Relaxed point defects in BiSbS3 (Pnma)

Each is one defect in a periodic cell, named by the atoms that it adds and removes. Nearby atoms may have rearranged, and its site needn't be the most stable one. Unless it was free, the lattice is the bulk crystal's, which may come from another functional.

Ru in place of one Sb atom (Bi12RuS36Sb11, charge +3), loosely relaxed in HSE06:
60
Lattice="0 0 11.1336 11.3212 0 0 0 11.7961 0" pbc="T T T"
Sb 7.384 3.46 0.244
Sb 7.707 11.263 0.354
Sb 7.371 7.224 0.496
S 1.358 2.853 0.683
S 1.212 6.638 0.665
S 1.445 10.555 0.676
S 4.897 2.697 1.018
S 5.193 11.111 0.984
S 4.962 7.373 1.188
Bi 0.253 0.801 1.914
Bi 0.092 8.649 1.876
S 7.996 1.25 2.046
Bi 0.031 4.732 1.97
S 7.581 5.126 2.062
S 7.971 8.96 2.16
S 2.222 4.789 3.542
S 2.278 8.709 3.518
S 2.357 0.786 3.555
Bi 5.75 8.939 3.626
Bi 5.796 1.114 3.682
Bi 5.447 5.025 3.935
S 10.74 2.743 4.231
S 10.689 6.768 4.261
S 10.734 10.649 4.312
S 6.954 3.145 4.842
S 6.866 6.951 4.885
S 7.086 10.972 4.874
Sb 1.626 6.715 5.144
Sb 1.723 10.667 5.089
Sb 1.624 2.825 5.241
Sb 9.668 0.775 6.011
Sb 9.569 4.732 6
Sb 9.578 8.7 6.068
S 4.309 1.11 6.212
S 4.32 9.07 6.243
S 4.128 4.993 6.423
S 0.507 4.747 6.948
S 0.564 0.905 7.037
S 0.465 8.56 7.136
Bi 5.705 10.979 7.265
Bi 5.555 3.074 7.479
S 8.928 2.819 7.642
S 8.845 6.681 7.648
Bi 5.409 7.105 7.597
S 9.047 10.689 7.693
Bi 11 6.835 9.134
S 3.51 2.644 9.172
Bi 11.054 2.823 9.196
S 3.306 7.391 9.229
Bi 11.277 10.683 9.268
S 3.582 11.165 9.363
S 6.548 9.018 9.522
S 6.528 1.148 9.838
S 6.08 4.997 9.817
S 10 0.81 10.51
S 9.915 8.779 10.47
Ru 4.527 0.962 10.642
S 9.588 4.541 10.645
Sb 4.424 9.105 10.558
Sb 3.821 4.498 10.779

Ru in place of one Sb atom (Bi12RuS36Sb11, charge +2, atomic moments summing to 2.4 μB), loosely relaxed in HSE06:
60
Lattice="0 0 11.1336 11.3212 0 0 0 11.7961 0" pbc="T T T"
Sb 7.428 3.011 0.428
Sb 7.291 6.937 0.374
Sb 7.436 10.863 0.505
S 1.38 6.864 0.64
S 1.413 2.944 0.667
S 1.4 10.767 0.667
S 5.026 2.691 1.038
S 5.026 11.074 1.075
S 5.028 6.912 1.322
Bi 0.177 0.967 1.895
Bi 0.153 4.899 1.888
Bi 0.132 8.831 1.877
S 7.943 1.011 2.1
S 7.824 4.842 2.067
S 7.839 8.952 2.089
S 2.317 0.971 3.514
S 2.302 4.913 3.512
S 2.289 8.828 3.507
Bi 5.707 1.001 3.713
Bi 5.65 4.929 3.734
Bi 5.633 8.845 3.723
S 10.743 2.949 4.2
S 10.732 6.874 4.223
S 10.74 10.811 4.202
S 6.95 6.896 4.796
S 6.988 2.978 4.887
S 6.978 10.832 4.873
Sb 1.663 2.929 5.135
Sb 1.656 6.867 5.149
Sb 1.662 10.789 5.133
Sb 9.635 0.985 6.013
Sb 9.624 4.916 6.015
Sb 9.62 8.854 6.019
S 4.272 0.972 6.236
S 4.26 4.874 6.32
S 4.263 8.867 6.283
S 0.556 0.981 6.951
S 0.541 4.923 6.963
S 0.541 8.832 6.956
Bi 5.589 2.932 7.4
Bi 5.586 10.814 7.375
Bi 5.508 6.883 7.569
S 8.95 6.886 7.64
S 9.008 2.945 7.652
S 9.008 10.823 7.651
S 3.337 6.91 9.081
S 3.549 2.645 9.223
Bi 11.171 2.959 9.246
Bi 11.107 6.891 9.244
S 3.561 11.074 9.245
Bi 11.173 10.826 9.26
S 6.414 0.949 9.677
S 6.254 4.933 9.769
S 6.275 8.814 9.753
S 9.941 1.002 10.487
S 9.887 4.905 10.494
S 9.882 8.893 10.493
Ru 4.46 0.933 10.579
Sb 3.995 4.75 10.704
Sb 4.021 8.827 10.689

Ru in place of one Sb atom (Bi12RuS36Sb11, charge +1, atomic moments summing to 1.7 μB), loosely relaxed in HSE06:
60
Lattice="0 0 11.1336 11.3212 0 0 0 11.7961 0" pbc="T T T"
Sb 7.477 10.884 0.338
Sb 7.378 2.951 0.412
Sb 7.31 6.918 0.431
S 1.401 2.927 0.673
S 1.372 6.849 0.66
S 1.381 10.761 0.684
S 4.986 2.714 1.082
S 5.093 11.073 1.054
S 5.035 6.901 1.327
Bi 0.151 0.958 1.906
Bi 0.139 4.889 1.885
Bi 0.12 8.818 1.896
S 7.95 1.012 2.05
S 7.825 4.852 2.049
S 7.844 8.912 2.062
S 2.305 0.964 3.5
S 2.293 4.901 3.5
S 2.287 8.821 3.495
Bi 5.747 1.006 3.711
Bi 5.67 4.924 3.747
Bi 5.699 8.845 3.691
S 10.749 2.932 4.204
S 10.732 6.868 4.218
S 10.745 10.804 4.199
S 7.025 2.98 4.846
S 6.955 6.892 4.836
S 6.997 10.83 4.879
Sb 1.678 2.927 5.136
Sb 1.666 6.853 5.133
Sb 1.676 10.781 5.125
Sb 9.625 0.992 6.032
Sb 9.619 4.919 6.029
Sb 9.615 8.851 6.038
S 4.29 0.989 6.224
S 4.256 4.879 6.312
S 4.249 8.889 6.285
S 0.561 0.972 6.947
S 0.551 4.912 6.945
S 0.548 8.828 6.95
Bi 5.535 10.834 7.429
Bi 5.576 2.931 7.486
Bi 5.47 6.89 7.549
S 9.028 2.947 7.665
S 8.984 6.876 7.656
S 9.018 10.814 7.67
S 3.32 6.919 9.084
S 3.522 2.677 9.203
Bi 11.212 2.952 9.252
Bi 11.161 6.877 9.258
Bi 11.203 10.819 9.26
S 3.497 11.095 9.262
S 6.345 0.97 9.721
S 6.22 4.927 9.736
S 6.255 8.856 9.732
S 9.957 1.003 10.466
S 9.92 4.898 10.482
S 9.932 8.866 10.476
Ru 4.343 0.954 10.661
Sb 3.972 4.796 10.677
Sb 4.022 8.895 10.699

Ru in place of one Sb atom (Bi12RuS36Sb11, atomic moments summing to 0.9 μB), relaxed in HSE06:
60
Lattice="0 0 11.1336 11.3212 0 0 0 11.7961 0" pbc="T T T"
Sb 7.421 2.885 0.294
Sb 7.411 10.905 0.292
Sb 7.3 6.895 0.462
S 1.39 2.922 0.69
S 1.361 6.85 0.687
S 1.377 10.776 0.695
S 5.045 2.723 1.063
S 5.056 11.079 1.086
S 5.042 6.862 1.367
Bi 0.126 0.962 1.929
Bi 0.102 4.886 1.894
Bi 0.092 8.828 1.898
S 7.955 1.008 2.004
S 7.864 4.856 2.036
S 7.855 8.892 2.038
S 2.301 0.969 3.492
S 2.282 4.898 3.484
S 2.275 8.827 3.484
Bi 5.788 1.001 3.716
Bi 5.758 4.923 3.679
Bi 5.741 8.862 3.688
S 10.745 2.932 4.211
S 10.738 6.866 4.211
S 10.743 10.811 4.205
S 7.058 10.836 4.84
S 7.054 2.968 4.869
S 6.96 6.9 4.861
Sb 1.684 2.929 5.121
Sb 1.674 6.853 5.125
Sb 1.681 10.775 5.123
Sb 9.634 0.999 6.039
Sb 9.619 4.929 6.041
Sb 9.617 8.859 6.044
S 4.293 0.967 6.222
S 4.226 4.863 6.299
S 4.229 8.89 6.279
S 0.571 0.977 6.947
S 0.563 4.915 6.931
S 0.564 8.837 6.925
Bi 5.517 2.924 7.514
Bi 5.4 6.874 7.547
Bi 5.524 10.818 7.508
S 9.044 2.956 7.676
S 9.01 6.886 7.663
S 9.042 10.812 7.675
S 3.288 6.927 9.107
S 3.465 2.674 9.232
Bi 11.247 2.961 9.249
S 3.477 11.068 9.243
Bi 11.208 6.887 9.26
Bi 11.244 10.819 9.256
S 6.32 0.975 9.745
S 6.202 4.914 9.718
S 6.218 8.853 9.744
S 9.975 1 10.448
S 9.944 4.924 10.457
S 9.941 8.87 10.458
Ru 4.276 0.983 10.732
Sb 3.984 4.777 10.711
Sb 3.977 8.956 10.703

Ru in place of one Sb atom (Bi12RuS36Sb11, charge -1), loosely relaxed in HSE06:
60
Lattice="0 0 11.1336 11.3212 0 0 0 11.7961 0" pbc="T T T"
Sb 7.405 2.882 0.254
Sb 7.396 10.906 0.26
Sb 7.289 6.897 0.471
S 1.38 2.927 0.7
S 1.347 6.855 0.702
S 1.366 10.78 0.705
S 5.052 2.732 1.062
S 5.068 11.041 1.092
S 5.078 6.87 1.448
Bi 0.107 0.964 1.931
Bi 0.077 4.892 1.89
Bi 0.066 8.829 1.894
S 7.967 1.005 1.976
S 7.904 4.831 2.024
S 7.901 8.909 2.031
S 2.295 0.972 3.481
S 2.27 4.9 3.471
S 2.265 8.833 3.47
Bi 5.834 0.994 3.686
Bi 5.805 4.919 3.654
Bi 5.787 8.862 3.658
S 10.744 2.932 4.214
S 10.738 6.871 4.207
S 10.742 10.818 4.208
S 7.075 2.953 4.878
S 6.977 6.897 4.864
S 7.078 10.845 4.851
Sb 1.693 2.935 5.111
Sb 1.68 6.859 5.115
Sb 1.688 10.777 5.112
Sb 9.633 1.003 6.047
Sb 9.615 4.93 6.048
Sb 9.613 8.863 6.049
S 4.275 0.962 6.227
S 4.22 8.903 6.248
S 4.214 4.844 6.267
S 0.579 0.982 6.944
S 0.569 4.918 6.919
S 0.57 8.84 6.911
Bi 5.47 2.918 7.531
Bi 5.476 10.819 7.532
Bi 5.316 6.876 7.57
S 9.061 2.962 7.685
S 9.03 6.889 7.669
S 9.059 10.812 7.683
S 3.233 6.931 9.097
Bi 11.281 2.965 9.245
Bi 11.251 6.891 9.25
S 3.447 2.7 9.258
Bi 11.276 10.823 9.251
S 3.455 11.036 9.265
S 6.18 4.933 9.737
S 6.296 0.971 9.756
S 6.192 8.825 9.762
S 9.999 1.004 10.433
S 9.967 4.929 10.439
S 9.965 8.871 10.44
Sb 3.963 4.706 10.747
Sb 3.951 9.009 10.736
Ru 4.26 0.974 10.75

Ru in place of one Sb atom (Bi12RuS36Sb11, charge -2, atomic moments summing to 0.7 μB), loosely relaxed in HSE06:
60
Lattice="0 0 11.1336 11.3212 0 0 0 11.7961 0" pbc="T T T"
Sb 7.319 2.673 0.21
Sb 7.345 10.751 0.311
S 1.909 11.595 0.33
Sb 7.25 6.711 0.514
S 1.375 6.99 0.745
S 1.329 3.185 0.767
S 4.912 2.506 1.032
S 5.053 10.843 1.146
S 5.026 6.742 1.465
Bi 0.264 1.077 1.81
Bi 11.255 8.863 1.847
Bi 0.021 5.098 1.943
S 7.922 0.904 1.979
S 7.816 4.694 2.039
S 7.894 8.758 2.043
S 2.32 1.089 3.549
S 2.244 5.049 3.527
S 2.239 8.955 3.513
Bi 5.746 8.738 3.618
Bi 5.794 0.881 3.698
Bi 5.754 4.814 3.691
S 10.714 3.096 4.263
S 10.731 6.97 4.335
S 10.718 10.945 4.315
S 7.083 10.735 4.804
S 7.037 2.848 4.899
S 6.951 6.781 4.872
Sb 1.691 10.91 5.128
Sb 1.651 3.116 5.162
Sb 1.691 7.05 5.174
Sb 9.632 1.038 6.086
Sb 9.623 5.04 6.065
Sb 9.625 9.023 6.129
S 4.312 0.807 6.241
S 4.289 8.788 6.212
S 4.192 4.729 6.323
S 0.576 1.144 6.994
S 0.55 5.004 7.015
S 0.586 8.944 6.991
Bi 5.591 10.67 7.48
Bi 5.461 2.783 7.571
Bi 5.334 6.763 7.575
S 8.999 3.056 7.733
S 9.011 7.021 7.739
S 9.078 10.928 7.739
S 3.192 6.902 9.023
S 3.498 10.784 9.113
S 3.368 2.462 9.235
Bi 11.165 3.103 9.257
Bi 11.241 7.01 9.256
Bi 0.218 11.081 9.302
S 6.103 4.768 9.743
S 6.19 8.681 9.747
S 6.245 0.838 9.765
S 9.979 1.069 10.471
S 9.912 5.079 10.504
S 10.151 9.106 10.476
Sb 3.903 8.767 10.622
Ru 4.118 0.674 10.712
Sb 3.903 4.396 10.769

Ru in place of one Sb atom (Bi12RuS36Sb11, charge -3), relaxed in HSE06:
60
Lattice="0 0 11.1336 11.3212 0 0 0 11.7961 0" pbc="T T T"
Sb 7.314 2.731 0.268
Sb 7.349 10.816 0.346
S 1.907 11.552 0.332
Sb 7.296 6.781 0.613
S 1.417 6.983 0.644
S 1.292 3.202 0.682
S 4.904 2.517 1.054
S 5.042 10.87 1.144
S 5.032 6.765 1.523
Bi 11.129 5.291 1.731
Bi 10.722 8.419 1.718
Bi 0.301 1.114 1.762
S 7.915 0.935 2.018
S 7.797 4.695 2.081
S 7.808 8.831 2.1
S 2.346 1.109 3.533
S 2.279 5.061 3.485
S 2.326 8.957 3.498
Bi 5.766 0.899 3.744
Bi 5.686 4.832 3.743
Bi 5.592 8.757 3.746
S 10.732 3.082 4.275
S 10.753 10.955 4.306
S 10.802 6.955 4.356
S 7.057 10.747 4.825
S 7.032 2.861 4.908
S 6.922 6.801 4.874
Sb 1.688 3.158 5.113
Sb 1.797 7.04 5.075
Sb 1.724 10.867 5.107
Sb 9.692 0.983 6.035
Sb 9.658 4.943 6.052
Sb 9.667 8.985 6.112
S 4.337 0.813 6.285
S 4.322 8.797 6.296
S 4.237 4.742 6.362
S 0.596 1.135 7.026
S 0.573 4.982 7.018
S 0.618 8.965 6.997
Bi 5.659 10.701 7.531
Bi 5.516 2.797 7.602
Bi 5.408 6.762 7.636
S 9.009 3.047 7.724
S 9.033 7.005 7.7
S 9.084 10.901 7.714
S 3.243 6.898 9.043
S 3.53 10.781 9.132
S 3.393 2.48 9.229
Bi 11.208 3.066 9.249
Bi 11.275 7.005 9.191
Bi 0.218 11.071 9.301
S 6.244 0.857 9.791
S 6.112 4.773 9.778
S 6.224 8.688 9.778
S 9.882 5.095 10.439
S 10.057 9.068 10.361
S 9.968 1.049 10.462
Ru 4.118 0.683 10.723
Sb 3.933 8.769 10.661
Sb 3.884 4.405 10.788

Ta in place of one Bi atom (Bi11S36Sb12Ta, charge +2), loosely relaxed in r2SCAN+rVV10:
60
Lattice="0 0 11.1336 11.3212 0 0 0 11.7961 0" pbc="T T T"
Sb 7.44 3.065 0.349
Sb 7.434 6.916 0.447
Sb 7.441 10.775 0.356
S 1.371 6.859 0.67
S 1.031 10.978 0.843
S 1.064 2.726 0.856
S 5.234 2.909 1.442
S 5.13 6.899 1.376
S 5.227 10.889 1.449
Ta 11.094 0.973 1.91
Bi 11.295 4.926 1.938
Bi 11.28 8.802 1.926
S 8.534 0.987 2.118
S 8.051 4.96 2.093
S 8.046 8.835 2.094
S 2.123 0.961 3.199
S 2.288 4.915 3.391
S 2.281 8.813 3.386
Bi 5.786 4.917 3.678
Bi 5.778 8.888 3.682
Bi 5.931 1.006 3.798
S 10.71 2.73 3.886
S 10.71 11.011 3.885
S 10.69 6.858 4.217
Sb 1.672 2.859 4.909
S 7.071 6.911 4.894
Sb 1.669 10.847 4.907
S 7.124 3.035 4.976
S 7.123 10.786 4.967
Sb 1.693 6.863 5.092
S 4.241 0.973 6.08
Sb 9.558 0.979 6.103
Sb 9.594 4.94 6.113
Sb 9.581 8.801 6.109
S 4.241 4.923 6.217
S 4.238 8.818 6.221
S 0.552 0.971 6.927
S 0.587 4.828 6.916
S 0.573 8.893 6.903
Bi 5.586 6.879 7.368
Bi 5.491 2.949 7.454
Bi 5.484 10.807 7.461
S 8.996 6.878 7.709
S 8.981 2.911 7.766
S 8.981 10.846 7.77
S 3.283 2.934 9.081
S 3.398 6.888 9.104
S 3.284 10.849 9.08
Bi 11.272 2.946 9.242
Bi 11.275 10.82 9.233
Bi 0.055 6.891 9.325
S 6.232 0.987 9.76
S 6.265 4.856 9.76
S 6.259 8.917 9.769
S 9.973 4.947 10.427
S 9.958 8.823 10.424
S 10.025 0.971 10.628
Sb 3.985 4.908 10.749
Sb 3.979 0.983 10.778
Sb 3.98 8.842 10.752

Ta in place of one Bi atom (Bi11S36Sb12Ta), loosely relaxed in r2SCAN+rVV10:
60
Lattice="0 0 11.1336 11.3212 0 0 0 11.7961 0" pbc="T T T"
S 9.974 1.47 0.349
Sb 7.402 6.87 0.443
Sb 7.362 10.847 0.508
Sb 7.336 2.926 0.56
S 1.391 6.881 0.626
S 1.207 10.992 0.689
S 1.514 2.828 0.798
S 5.097 6.888 1.415
S 5.069 10.785 1.421
S 5.021 2.987 1.472
Bi 11.257 4.905 1.733
Bi 11.279 8.889 1.729
Ta 0.292 1.017 2.025
S 8.014 8.861 2.129
S 7.999 4.915 2.158
S 7.821 0.972 2.263
S 2.445 0.995 3.241
S 2.329 5.005 3.324
S 2.32 8.829 3.257
Bi 5.623 0.996 3.726
Bi 5.707 4.937 3.704
Bi 5.728 8.86 3.711
S 10.805 11.093 3.694
S 10.874 2.734 3.78
S 10.682 6.921 4.091
S 6.964 2.954 4.95
S 7.021 6.911 4.938
Sb 1.718 10.868 4.861
Sb 1.753 3.091 4.959
Sb 1.713 6.953 4.973
S 6.989 10.847 4.964
Sb 9.627 8.625 5.938
Sb 9.563 0.959 6.09
Sb 9.641 4.765 6.104
S 4.198 8.837 6.231
S 4.18 0.959 6.324
S 4.222 4.884 6.255
S 0.65 0.943 6.649
S 0.679 4.793 6.731
S 0.595 8.913 6.706
Bi 5.536 10.801 7.447
Bi 5.55 2.92 7.469
Bi 5.506 6.877 7.476
S 9.062 6.764 7.602
S 9.094 2.844 7.774
S 9.072 10.98 7.781
Bi 0.197 10.998 8.991
S 3.285 2.955 9.066
S 3.303 6.892 9.054
S 3.282 10.824 9.075
Bi 0.041 6.888 9.369
Bi 0.171 2.439 9.552
S 6.217 0.991 9.768
S 6.222 4.921 9.762
S 6.213 8.86 9.778
S 10.033 8.928 10.327
S 9.935 5.043 10.483
Sb 3.925 0.99 10.701
Sb 3.952 4.928 10.743
Sb 3.943 8.825 10.764

Ta in place of one Bi atom (Bi11S36Sb12Ta, charge -2), relaxed in r2SCAN+rVV10:
60
Lattice="0 0 11.1336 11.3212 0 0 0 11.7961 0" pbc="T T T"
S 10.076 0.896 0.098
Sb 7.376 2.973 0.529
Sb 7.45 6.929 0.493
Sb 7.431 10.876 0.518
S 1.49 6.786 0.577
S 1.428 10.773 0.723
S 1.427 2.848 0.78
S 5.053 3.006 1.423
S 5.123 6.917 1.401
S 5.094 10.82 1.412
Bi 11.189 8.689 1.632
Ta 0.404 0.863 1.766
Bi 11.256 4.988 1.888
S 7.861 1.026 2.24
S 7.959 4.938 2.188
S 7.984 8.893 2.175
S 2.481 0.863 3.258
S 2.31 5.074 3.42
S 2.357 8.695 3.368
S 10.908 2.594 3.576
S 10.824 10.987 3.594
Bi 5.611 1.004 3.677
Bi 5.632 4.985 3.667
Bi 5.651 8.911 3.716
S 10.68 7.038 4.286
Sb 1.677 2.835 4.933
S 6.925 3.003 4.885
S 6.992 6.945 4.898
Sb 1.625 10.762 4.859
S 6.979 10.877 4.935
Sb 1.752 6.897 5.079
Sb 9.497 4.75 5.972
Sb 9.649 8.55 6.093
Sb 9.526 1.002 6.157
S 4.207 0.989 6.318
S 4.252 4.928 6.28
S 4.257 8.856 6.278
S 0.556 4.62 6.594
S 0.605 0.991 6.705
S 0.525 9.047 7.01
Bi 5.632 2.944 7.403
Bi 5.622 6.889 7.439
Bi 5.591 10.835 7.467
S 9.063 6.597 7.631
S 8.95 2.969 7.698
S 8.931 11.155 7.911
S 3.371 6.937 9.025
S 3.315 10.844 9.047
S 3.359 2.983 9.061
Bi 0.458 3.331 9.439
Bi 0.375 6.437 9.35
Bi 11.205 10.96 9.355
S 6.225 1.025 9.787
S 6.269 4.953 9.762
S 6.266 8.888 9.773
S 9.979 8.923 10.38
S 9.869 4.893 10.611
Sb 3.923 1.005 10.718
Sb 3.974 4.989 10.705
Sb 3.965 8.929 10.711

Ta in place of one Bi atom (Bi11S36Sb12Ta, charge -1, atomic moments summing to 0.7 μB), loosely relaxed in r2SCAN+rVV10:
60
Lattice="0 0 11.1336 11.3212 0 0 0 11.7961 0" pbc="T T T"
S 10.116 0.863 0.08
Sb 7.395 6.903 0.442
Sb 7.382 2.966 0.512
Sb 7.45 10.861 0.507
S 1.439 6.791 0.651
S 1.463 10.784 0.739
S 1.417 2.895 0.804
S 5.063 3.008 1.41
S 5.098 6.912 1.39
S 5.109 10.827 1.398
Bi 11.282 8.851 1.707
Ta 0.381 0.886 1.843
Bi 11.3 4.866 1.919
S 7.998 8.88 2.147
S 7.888 1.027 2.22
S 7.967 4.94 2.164
S 2.48 0.89 3.266
S 2.306 5.031 3.428
S 2.336 8.73 3.376
Bi 5.631 0.997 3.649
S 10.887 2.587 3.641
Bi 5.663 4.98 3.651
Bi 5.702 8.916 3.705
S 10.828 11.015 3.662
S 10.681 6.982 4.218
S 6.937 2.999 4.879
S 7.003 6.939 4.897
Sb 1.651 10.781 4.913
S 6.998 10.879 4.922
Sb 1.686 2.842 4.977
Sb 1.728 6.896 5.073
Sb 9.475 4.739 6.009
Sb 9.643 8.539 6.017
Sb 9.516 0.992 6.17
S 4.247 8.86 6.246
S 4.216 0.989 6.292
S 4.239 4.929 6.261
S 0.545 4.644 6.621
S 0.595 0.986 6.735
S 0.533 9.005 6.912
Bi 5.627 2.951 7.372
Bi 5.59 6.891 7.43
Bi 5.57 10.833 7.457
S 9.064 6.635 7.621
S 8.942 2.956 7.726
S 8.929 11.086 7.88
S 3.351 6.941 9.026
S 3.311 10.842 9.036
S 3.343 2.976 9.05
Bi 0.484 3.367 9.41
Bi 0.33 6.487 9.411
Bi 11.166 10.929 9.375
S 6.228 1.022 9.764
S 6.247 4.957 9.758
S 6.257 8.89 9.762
S 9.973 8.925 10.42
S 9.859 4.91 10.619
Sb 3.952 0.996 10.693
Sb 3.955 4.987 10.705
Sb 3.964 8.925 10.707

Ta in place of one Bi atom (Bi11S36Sb12Ta, charge +1, atomic moments summing to 0.7 μB), loosely relaxed in r2SCAN+rVV10:
60
Lattice="0 0 11.1336 11.3212 0 0 0 11.7961 0" pbc="T T T"
Sb 7.422 3.069 0.37
Sb 7.49 10.871 0.436
Sb 7.425 6.954 0.462
S 1.397 6.836 0.632
S 1.061 2.726 0.794
S 1.124 10.977 0.83
S 5.127 6.911 1.394
S 5.208 2.925 1.454
S 5.218 10.886 1.452
Ta 11.1 0.984 1.917
Bi 11.313 4.912 1.892
Bi 0.01 8.829 1.85
S 8.412 0.963 2.117
S 8.042 4.967 2.104
S 8.045 8.857 2.121
S 2.145 0.954 3.184
S 2.284 4.907 3.386
S 2.297 8.796 3.388
Bi 5.778 4.928 3.688
Bi 5.767 8.897 3.68
Bi 5.905 1.009 3.785
S 10.698 2.709 3.88
S 10.717 10.964 3.897
S 10.697 6.87 4.236
Sb 1.671 2.837 4.882
S 7.059 6.919 4.907
Sb 1.673 10.836 4.895
S 7.103 3.031 4.98
S 7.102 10.8 4.977
Sb 1.693 6.844 5.108
S 4.238 0.972 6.115
Sb 9.572 0.965 6.09
Sb 9.604 4.95 6.08
Sb 9.607 8.799 6.087
S 4.24 4.918 6.229
S 4.249 8.83 6.244
S 0.562 0.958 6.921
S 0.593 4.833 6.892
S 0.589 8.896 6.915
Bi 5.582 6.883 7.404
Bi 5.489 2.945 7.467
Bi 5.505 10.815 7.48
S 8.982 2.906 7.747
S 8.997 6.872 7.689
S 8.991 10.837 7.768
S 3.274 2.937 9.099
S 3.378 6.877 9.093
S 3.287 10.851 9.083
Bi 11.269 2.934 9.23
Bi 0.051 6.878 9.287
Bi 11.271 10.829 9.277
S 6.253 8.891 9.75
S 6.229 1.001 9.783
S 6.252 4.867 9.772
S 9.966 4.943 10.414
S 9.954 8.803 10.407
S 10.008 0.961 10.669
Sb 3.992 8.851 10.738
Sb 3.967 0.971 10.789
Sb 3.967 4.913 10.751

Ta in place of one Bi atom (Bi11S36Sb12Ta, charge +3, atomic moments summing to 0.7 μB), loosely relaxed in r2SCAN+rVV10:
60
Lattice="0 0 11.1336 11.3212 0 0 0 11.7961 0" pbc="T T T"
Sb 7.431 3.082 0.348
Sb 7.427 10.764 0.345
Sb 7.437 6.92 0.46
S 1.35 6.856 0.716
S 1.048 2.676 0.905
S 1.016 11.02 0.891
S 5.234 2.919 1.446
S 5.137 6.909 1.393
S 5.23 10.898 1.452
Ta 11.047 0.968 1.95
Bi 11.242 4.914 1.925
Bi 11.233 8.805 1.921
S 8.564 0.989 2.128
S 8.052 4.964 2.1
S 8.049 8.843 2.094
S 2.126 0.963 3.202
S 2.282 4.875 3.378
S 2.274 8.846 3.372
Bi 5.774 4.919 3.693
Bi 5.769 8.897 3.692
Bi 5.862 1.013 3.845
S 10.696 2.722 3.926
S 10.691 11.012 3.928
S 10.688 6.857 4.179
Sb 1.659 2.896 4.916
S 7.064 6.917 4.903
Sb 1.656 10.822 4.904
S 7.11 3.029 4.985
S 7.108 10.807 4.974
Sb 1.686 6.858 5.063
S 4.214 0.979 6.112
Sb 9.557 0.97 6.054
Sb 9.581 4.952 6.083
Sb 9.571 8.784 6.091
S 4.229 4.934 6.219
S 4.225 8.822 6.217
S 0.592 8.899 6.85
S 0.545 0.966 6.938
S 0.602 4.815 6.85
Bi 5.576 6.886 7.362
Bi 5.476 2.958 7.478
Bi 5.468 10.812 7.483
S 8.994 2.928 7.737
S 9.028 6.865 7.707
S 8.992 10.812 7.744
S 3.275 2.951 9.097
S 3.4 6.894 9.122
S 3.274 10.842 9.093
Bi 11.266 2.925 9.156
Bi 11.274 10.819 9.155
Bi 0.079 6.877 9.354
S 6.222 0.992 9.75
S 6.269 4.852 9.773
S 6.262 8.928 9.786
S 9.993 4.93 10.425
S 9.991 8.823 10.426
S 10.047 0.975 10.587
Sb 3.971 0.983 10.773
Sb 3.99 4.917 10.769
Sb 3.98 8.837 10.772

Ta in place of one Bi atom (Bi11S36Sb12Ta, charge +3, atomic moments summing to 0.7 μB), loosely relaxed in HSE06:
60
Lattice="0 0 11.1336 11.3212 0 0 0 11.7961 0" pbc="T T T"
Sb 7.41 3.103 0.338
Sb 7.407 10.757 0.337
Sb 7.421 6.931 0.456
S 1.329 6.855 0.734
S 1.018 2.656 0.931
S 0.979 11.031 0.91
S 5.255 2.917 1.436
S 5.15 6.906 1.369
S 5.253 10.9 1.443
Bi 11.265 4.904 1.935
Bi 11.254 8.811 1.926
Ta 11.007 0.962 1.952
S 8.562 0.977 2.113
S 8.027 4.981 2.064
S 8.028 8.837 2.064
S 2.077 0.965 3.196
S 2.238 4.866 3.4
S 2.231 8.858 3.394
Bi 5.831 4.916 3.686
Bi 5.83 8.901 3.689
Bi 5.922 1.01 3.861
S 10.684 2.707 3.923
S 10.675 11.024 3.924
S 10.694 6.857 4.187
Sb 1.618 2.89 4.897
S 7.065 6.915 4.908
Sb 1.607 10.825 4.88
S 7.115 3.035 4.99
S 7.116 10.797 4.983
Sb 1.66 6.856 5.064
S 4.257 0.976 6.098
Sb 9.579 0.976 6.067
Sb 9.602 4.962 6.077
Sb 9.591 8.793 6.087
S 4.234 4.929 6.222
S 4.229 8.824 6.22
S 0.596 4.818 6.818
S 0.587 8.916 6.814
S 0.533 0.969 6.929
Bi 5.53 6.886 7.359
Bi 5.431 2.956 7.496
Bi 5.424 10.808 7.504
S 9.02 2.938 7.71
S 9.084 6.873 7.675
S 9.018 10.81 7.718
S 3.308 2.944 9.132
S 3.304 10.84 9.13
Bi 11.229 2.917 9.151
S 3.434 6.887 9.161
Bi 11.241 10.831 9.154
Bi 0.05 6.879 9.39
S 6.238 0.989 9.763
S 6.267 4.846 9.794
S 6.261 8.932 9.8
S 10.001 4.924 10.419
S 9.998 8.834 10.42
S 10.051 0.979 10.582
Sb 4.024 0.971 10.771
Sb 4.02 4.906 10.775
Sb 4.017 8.822 10.778

Ta in place of one Bi atom (Bi11S36Sb12Ta, charge +2), relaxed in HSE06:
60
Lattice="0 0 11.1336 11.3212 0 0 0 11.7961 0" pbc="T T T"
Sb 7.429 3.076 0.355
Sb 7.413 6.926 0.45
Sb 7.433 10.779 0.362
S 1.334 6.859 0.682
S 1.017 2.71 0.877
S 0.983 10.991 0.864
S 5.256 2.906 1.431
S 5.141 6.899 1.357
S 5.253 10.896 1.438
Ta 11.066 0.971 1.918
Bi 11.307 8.81 1.946
Bi -0.001 4.913 1.957
S 8.519 0.978 2.095
S 8.024 4.976 2.066
S 8.024 8.829 2.069
S 2.065 0.959 3.205
S 2.248 4.91 3.421
S 2.242 8.816 3.415
Bi 5.834 4.918 3.672
Bi 5.829 8.892 3.675
Bi 6.016 1.007 3.806
S 10.707 2.709 3.881
S 10.708 11.026 3.885
S 10.701 6.859 4.217
Sb 1.64 2.842 4.896
S 7.055 6.912 4.901
Sb 1.638 10.857 4.897
S 7.126 3.05 4.982
S 7.127 10.773 4.975
Sb 1.669 6.859 5.098
S 4.292 0.972 6.066
Sb 9.578 0.98 6.106
Sb 9.616 4.959 6.105
Sb 9.606 8.794 6.1
S 4.247 4.924 6.222
S 4.241 8.814 6.223
S 0.544 0.974 6.906
S 0.578 4.829 6.886
S 0.567 8.898 6.876
Bi 5.539 6.878 7.375
Bi 5.448 2.951 7.465
Bi 5.438 10.802 7.475
S 9.017 2.918 7.73
S 9.031 6.883 7.676
S 9.017 10.84 7.734
S 3.317 2.933 9.111
S 3.424 6.883 9.14
S 3.312 10.845 9.111
Bi 11.236 2.944 9.235
Bi 11.241 10.823 9.226
Bi 0.019 6.893 9.329
S 6.24 0.986 9.773
S 6.263 4.847 9.781
S 6.255 8.925 9.785
S 9.98 4.945 10.419
S 9.968 8.831 10.416
S 10.038 0.972 10.627
Sb 4.016 4.903 10.75
Sb 4.017 0.975 10.77
Sb 4.012 8.831 10.753
